Relaxed structures from a DFT study of CCC(CH3)CO adsorbed on Ru(10-15)

They can include metastable forms and reference structures, such as a clean host or a free molecule. Learned potentials proposed many of the starting structures, and made any amorphous part.

A slab (C5H3ORu80), relaxed in rev-vdW-DF2 with the first 40 atoms held:
89
Lattice="12.5651 0 0 -1.1695 10.7792 0 0 0 25" pbc="T T F"
Ru 6.883 0.747 6
Ru 6.591 3.442 6
Ru 6.299 6.136 6
Ru 6.006 8.831 6
Ru 0.308 0.034 6.134
Ru 0.016 2.728 6.134
Ru -0.276 5.423 6.134
Ru -0.569 8.118 6.134
Ru 4.544 1.856 6.803
Ru 4.252 4.551 6.803
Ru 3.96 7.246 6.803
Ru 3.667 9.941 6.803
Ru 10.535 1.143 6.937
Ru 10.242 3.838 6.937
Ru 9.95 6.533 6.937
Ru 9.657 9.227 6.937
Ru 2.498 0.271 7.607
Ru 2.205 2.966 7.607
Ru 1.913 5.661 7.607
Ru 1.621 8.355 7.607
Ru 8.196 2.252 7.741
Ru 7.903 4.947 7.741
Ru 7.611 7.642 7.741
Ru 7.318 10.337 7.741
Ru 0.159 1.381 8.411
Ru -0.134 4.075 8.411
Ru -0.426 6.77 8.411
Ru -0.718 9.465 8.411
Ru 6.149 0.667 8.544
Ru 5.857 3.362 8.544
Ru 5.564 6.057 8.544
Ru 5.272 8.752 8.544
Ru 10.385 2.49 9.214
Ru 10.092 5.185 9.214
Ru 9.8 7.88 9.214
Ru 9.508 10.574 9.214
Ru 3.81 1.777 9.348
Ru 3.518 4.471 9.348
Ru 3.225 7.166 9.348
Ru 2.933 9.861 9.348
Ru 8.348 0.908 10.013
Ru 8.048 3.606 10.01
Ru 7.752 6.299 10.018
Ru 7.468 8.998 10.018
Ru 1.762 0.194 10.11
Ru 1.479 2.878 10.106
Ru 1.181 5.58 10.12
Ru 0.894 8.279 10.122
Ru 6.009 2.018 10.795
Ru 5.703 4.701 10.795
Ru 5.417 7.406 10.788
Ru 5.109 10.117 10.783
Ru 11.966 1.297 10.94
Ru 11.691 4.001 10.94
Ru 11.4 6.686 10.922
Ru 11.092 9.37 10.955
Ru 3.924 0.423 11.647
Ru 3.641 3.126 11.644
Ru 3.325 5.808 11.636
Ru 3.038 8.519 11.621
Ru 9.619 2.412 11.743
Ru 9.358 5.101 11.752
Ru 9.012 7.833 11.796
Ru 8.736 10.505 11.752
Ru 1.569 1.535 12.324
Ru 1.344 4.187 12.323
Ru 1.004 6.926 12.335
Ru 0.719 9.632 12.327
Ru 7.554 0.823 12.471
Ru 7.242 3.495 12.477
Ru 6.676 8.955 12.522
Ru 6.941 6.196 12.56
Ru 11.899 2.654 13.082
Ru 11.658 5.347 13.102
Ru 11.318 8.024 13.117
Ru 11.036 10.742 13.089
Ru 5.311 1.951 13.221
Ru 4.991 4.595 13.237
Ru 4.589 7.354 13.233
Ru 4.374 10.062 13.241
C 10.039 6.357 13.546
C 8.78 6.91 13.657
C 6.645 7.855 14.273
C 7.717 6.937 14.595
O 5.548 7.865 14.995
H 8.338 5.23 15.744
C 7.743 6.145 15.87
H 6.723 5.88 16.183
H 8.198 6.744 16.676

A slab (C5H3ORu80), relaxed in rev-vdW-DF2 with the first 40 atoms held:
89
Lattice="12.5651 0 0 -1.1695 10.7792 0 0 0 25" pbc="T T F"
Ru 6.883 0.747 6
Ru 6.591 3.442 6
Ru 6.299 6.136 6
Ru 6.006 8.831 6
Ru 0.308 0.034 6.134
Ru 0.016 2.728 6.134
Ru -0.276 5.423 6.134
Ru -0.569 8.118 6.134
Ru 4.544 1.856 6.803
Ru 4.252 4.551 6.803
Ru 3.96 7.246 6.803
Ru 3.667 9.941 6.803
Ru 10.535 1.143 6.937
Ru 10.242 3.838 6.937
Ru 9.95 6.533 6.937
Ru 9.657 9.227 6.937
Ru 2.498 0.271 7.607
Ru 2.205 2.966 7.607
Ru 1.913 5.661 7.607
Ru 1.621 8.355 7.607
Ru 8.196 2.252 7.741
Ru 7.903 4.947 7.741
Ru 7.611 7.642 7.741
Ru 7.318 10.337 7.741
Ru 0.159 1.381 8.411
Ru -0.134 4.075 8.411
Ru -0.426 6.77 8.411
Ru -0.718 9.465 8.411
Ru 6.149 0.667 8.544
Ru 5.857 3.362 8.544
Ru 5.564 6.057 8.544
Ru 5.272 8.752 8.544
Ru 10.385 2.49 9.214
Ru 10.092 5.185 9.214
Ru 9.8 7.88 9.214
Ru 9.508 10.574 9.214
Ru 3.81 1.777 9.348
Ru 3.518 4.471 9.348
Ru 3.225 7.166 9.348
Ru 2.933 9.861 9.348
Ru 8.356 0.906 9.994
Ru 8.049 3.604 10.008
Ru 7.756 6.296 9.989
Ru 7.456 8.992 10.018
Ru 1.764 0.19 10.109
Ru 1.476 2.889 10.127
Ru 1.18 5.577 10.128
Ru 0.879 8.28 10.128
Ru 6.009 2.01 10.795
Ru 5.709 4.717 10.797
Ru 5.405 7.393 10.814
Ru 5.117 10.116 10.805
Ru 11.967 1.294 10.931
Ru 11.678 3.974 10.911
Ru 11.379 6.685 10.937
Ru 11.097 9.395 10.922
Ru 3.908 0.441 11.638
Ru 3.634 3.128 11.648
Ru 3.069 8.52 11.605
Ru 9.62 2.412 11.744
Ru 9.328 5.103 11.741
Ru 3.326 5.808 11.651
Ru 8.989 7.803 11.731
Ru 8.746 10.486 11.747
Ru 1.57 1.524 12.327
Ru 1.269 4.195 12.332
Ru 0.964 6.883 12.404
Ru 0.684 9.608 12.438
Ru 7.632 0.871 12.456
Ru 7.248 3.518 12.478
Ru 7.022 6.189 12.465
Ru 6.663 8.914 12.484
Ru 11.882 2.622 13.076
Ru 11.479 5.292 13.113
Ru 11.153 8.071 13.112
Ru 10.992 10.75 13.082
Ru 5.328 1.916 13.219
Ru 5.028 4.679 13.228
Ru 4.703 7.321 13.273
Ru 4.419 10.09 13.265
C 3.155 8.629 13.693
C 1.755 8.437 13.853
C -0.214 7.114 14.435
C 1.189 7.38 14.64
O 11.743 6.093 14.993
H 3.009 6.424 15.289
C 1.977 6.588 15.643
H 1.5 5.617 15.832
H 2.034 7.138 16.598

A slab (C5H3ORu80), relaxed in rev-vdW-DF2 with the first 40 atoms held:
89
Lattice="12.5651 0 0 -1.1695 10.7792 0 0 0 25" pbc="T T F"
Ru 6.883 0.747 6
Ru 6.591 3.442 6
Ru 6.299 6.136 6
Ru 6.006 8.831 6
Ru 0.308 0.034 6.134
Ru 0.016 2.728 6.134
Ru -0.276 5.423 6.134
Ru -0.569 8.118 6.134
Ru 4.544 1.856 6.803
Ru 4.252 4.551 6.803
Ru 3.96 7.246 6.803
Ru 3.667 9.941 6.803
Ru 10.535 1.143 6.937
Ru 10.242 3.838 6.937
Ru 9.95 6.533 6.937
Ru 9.657 9.227 6.937
Ru 2.498 0.271 7.607
Ru 2.205 2.966 7.607
Ru 1.913 5.661 7.607
Ru 1.621 8.355 7.607
Ru 8.196 2.252 7.741
Ru 7.903 4.947 7.741
Ru 7.611 7.642 7.741
Ru 7.318 10.337 7.741
Ru 0.159 1.381 8.411
Ru -0.134 4.075 8.411
Ru -0.426 6.77 8.411
Ru -0.718 9.465 8.411
Ru 6.149 0.667 8.544
Ru 5.857 3.362 8.544
Ru 5.564 6.057 8.544
Ru 5.272 8.752 8.544
Ru 10.385 2.49 9.214
Ru 10.092 5.185 9.214
Ru 9.8 7.88 9.214
Ru 9.508 10.574 9.214
Ru 3.81 1.777 9.348
Ru 3.518 4.471 9.348
Ru 3.225 7.166 9.348
Ru 2.933 9.861 9.348
Ru 8.326 0.896 9.994
Ru 8.059 3.597 10.024
Ru 7.761 6.295 10.01
Ru 7.468 8.987 10.015
Ru 1.765 0.198 10.111
Ru 1.472 2.897 10.12
Ru 1.176 5.595 10.114
Ru 0.889 8.282 10.114
Ru 6.002 2.009 10.8
Ru 5.702 4.716 10.797
Ru 5.415 7.396 10.796
Ru 5.124 10.103 10.8
Ru 11.989 1.29 10.929
Ru 11.695 3.981 10.948
Ru 11.391 6.683 10.951
Ru 11.082 9.381 10.958
Ru 3.921 0.421 11.637
Ru 3.633 3.123 11.646
Ru 3.339 5.814 11.64
Ru 3.048 8.508 11.636
Ru 9.613 2.439 11.739
Ru 9.326 5.101 11.729
Ru 9.04 7.794 11.74
Ru 8.774 10.444 11.765
Ru 1.591 1.558 12.337
Ru 1.323 4.262 12.324
Ru 1.038 6.971 12.314
Ru 0.695 9.627 12.326
Ru 7.224 3.549 12.477
Ru 6.971 6.206 12.473
Ru 6.643 8.861 12.481
Ru 7.481 0.8 12.591
Ru 11.987 2.644 13.148
Ru 11.323 8.045 13.093
Ru 11.076 10.726 13.107
Ru 5.291 1.94 13.233
Ru 5.01 4.637 13.235
Ru 11.554 5.343 13.158
Ru 4.717 7.319 13.234
Ru 4.412 10.006 13.24
C 9.38 0.928 13.255
C 10.044 2.025 13.775
C 10.937 4.095 14.614
C 10.447 2.781 14.899
O 11.352 5.034 15.346
H 10.525 1.151 16.306
C 10.436 2.246 16.306
H 9.483 2.513 16.793
H 11.253 2.68 16.898

A slab (C5H3ORu80), relaxed in rev-vdW-DF2 with the first 40 atoms held:
89
Lattice="12.5651 0 0 -1.1695 10.7792 0 0 0 25" pbc="T T F"
Ru 6.883 0.747 6
Ru 6.591 3.442 6
Ru 6.299 6.136 6
Ru 6.006 8.831 6
Ru 0.308 0.034 6.134
Ru 0.016 2.728 6.134
Ru -0.276 5.423 6.134
Ru -0.569 8.118 6.134
Ru 4.544 1.856 6.803
Ru 4.252 4.551 6.803
Ru 3.96 7.246 6.803
Ru 3.667 9.941 6.803
Ru 10.535 1.143 6.937
Ru 10.242 3.838 6.937
Ru 9.95 6.533 6.937
Ru 9.657 9.227 6.937
Ru 2.498 0.271 7.607
Ru 2.205 2.966 7.607
Ru 1.913 5.661 7.607
Ru 1.621 8.355 7.607
Ru 8.196 2.252 7.741
Ru 7.903 4.947 7.741
Ru 7.611 7.642 7.741
Ru 7.318 10.337 7.741
Ru 0.159 1.381 8.411
Ru -0.134 4.075 8.411
Ru -0.426 6.77 8.411
Ru -0.718 9.465 8.411
Ru 6.149 0.667 8.544
Ru 5.857 3.362 8.544
Ru 5.564 6.057 8.544
Ru 5.272 8.752 8.544
Ru 10.385 2.49 9.214
Ru 10.092 5.185 9.214
Ru 9.8 7.88 9.214
Ru 9.508 10.574 9.214
Ru 3.81 1.777 9.348
Ru 3.518 4.471 9.348
Ru 3.225 7.166 9.348
Ru 2.933 9.861 9.348
Ru 8.325 0.921 9.999
Ru 8.061 3.604 10.021
Ru 7.762 6.309 10.036
Ru 7.452 8.986 9.995
Ru 1.761 0.195 10.117
Ru 1.472 2.885 10.12
Ru 1.184 5.578 10.109
Ru 0.888 8.281 10.121
Ru 5.984 2.027 10.803
Ru 5.701 4.704 10.797
Ru 5.424 7.413 10.803
Ru 5.129 10.089 10.804
Ru 11.406 6.679 10.923
Ru 11.108 9.386 10.949
Ru 11.98 1.28 10.955
Ru 11.683 3.98 10.951
Ru 3.929 0.427 11.636
Ru 3.633 3.113 11.634
Ru 3.342 5.812 11.642
Ru 3.045 8.519 11.635
Ru 9.627 2.391 11.735
Ru 8.76 10.586 11.691
Ru 9.302 5.073 11.778
Ru 9.052 7.721 11.857
Ru 1.588 1.543 12.343
Ru 1.281 4.226 12.339
Ru 1.022 6.898 12.331
Ru 0.733 9.647 12.332
Ru 7.513 0.856 12.474
Ru 7.236 3.496 12.476
Ru 6.905 6.184 12.491
Ru 6.656 8.925 12.605
Ru 11.911 2.626 13.101
Ru 11.657 5.346 13.087
Ru 11.392 8.052 13.117
Ru 5.291 1.94 13.238
Ru 4.996 4.626 13.233
Ru 4.709 7.341 13.232
C 8.568 9.295 13.184
Ru 4.423 10.03 13.235
Ru 10.976 10.7 13.176
C 9.599 6.932 13.74
O 9.697 5.609 13.929
C 9.687 9.253 14.065
C 9.945 7.955 14.706
C 10.361 7.725 16.123
H 10.79 6.722 16.254
H 11.094 8.478 16.444
H 9.48 7.808 16.784

A slab (C5H3ORu80), relaxed in rev-vdW-DF2 with the first 40 atoms held:
89
Lattice="12.5651 0 0 -1.1695 10.7792 0 0 0 25" pbc="T T F"
Ru 6.883 0.747 6
Ru 6.591 3.442 6
Ru 6.299 6.136 6
Ru 6.006 8.831 6
Ru 0.308 0.034 6.134
Ru 0.016 2.728 6.134
Ru -0.276 5.423 6.134
Ru -0.569 8.118 6.134
Ru 4.544 1.856 6.803
Ru 4.252 4.551 6.803
Ru 3.96 7.246 6.803
Ru 3.667 9.941 6.803
Ru 10.535 1.143 6.937
Ru 10.242 3.838 6.937
Ru 9.95 6.533 6.937
Ru 9.657 9.227 6.937
Ru 2.498 0.271 7.607
Ru 2.205 2.966 7.607
Ru 1.913 5.661 7.607
Ru 1.621 8.355 7.607
Ru 8.196 2.252 7.741
Ru 7.903 4.947 7.741
Ru 7.611 7.642 7.741
Ru 7.318 10.337 7.741
Ru 0.159 1.381 8.411
Ru -0.134 4.075 8.411
Ru -0.426 6.77 8.411
Ru -0.718 9.465 8.411
Ru 6.149 0.667 8.544
Ru 5.857 3.362 8.544
Ru 5.564 6.057 8.544
Ru 5.272 8.752 8.544
Ru 10.385 2.49 9.214
Ru 10.092 5.185 9.214
Ru 9.8 7.88 9.214
Ru 9.508 10.574 9.214
Ru 3.81 1.777 9.348
Ru 3.518 4.471 9.348
Ru 3.225 7.166 9.348
Ru 2.933 9.861 9.348
Ru 8.322 0.899 10.008
Ru 8.045 3.599 10.007
Ru 7.761 6.3 10.005
Ru 7.454 8.986 10.003
Ru 1.771 0.185 10.121
Ru 1.479 2.881 10.122
Ru 1.179 5.585 10.112
Ru 0.891 8.265 10.119
Ru 6.013 2.006 10.811
Ru 5.706 4.719 10.804
Ru 5.419 7.399 10.801
Ru 5.111 10.098 10.789
Ru 11.996 1.31 10.929
Ru 11.103 9.399 10.945
Ru 11.686 4.003 10.951
Ru 11.387 6.686 10.959
Ru 3.929 0.425 11.644
Ru 3.636 3.126 11.646
Ru 3.338 5.813 11.645
Ru 3.055 8.513 11.649
Ru 9.639 2.427 11.746
Ru 9.335 5.115 11.695
Ru 9.043 7.802 11.732
Ru 8.788 10.454 11.722
Ru 1.611 1.509 12.339
Ru 1.308 4.232 12.323
Ru 0.969 6.922 12.345
Ru 0.739 9.595 12.327
Ru 7.241 3.548 12.479
Ru 6.97 6.23 12.472
Ru 6.657 8.889 12.478
Ru 7.556 0.846 12.603
Ru 11.904 2.677 13.134
Ru 11.307 8.098 13.097
Ru 10.971 10.747 13.121
Ru 5.284 1.948 13.239
Ru 5.012 4.648 13.236
Ru 11.621 5.33 13.152
Ru 4.726 7.334 13.231
Ru 4.447 10.036 13.236
C 10.33 1.003 13.275
C 9.127 1.583 13.786
C 10.508 3.456 14.405
C 9.238 2.783 14.575
O 10.755 4.631 14.893
H 7.294 2.758 15.502
C 8.274 3.239 15.627
H 8.152 4.332 15.625
H 8.669 2.958 16.621
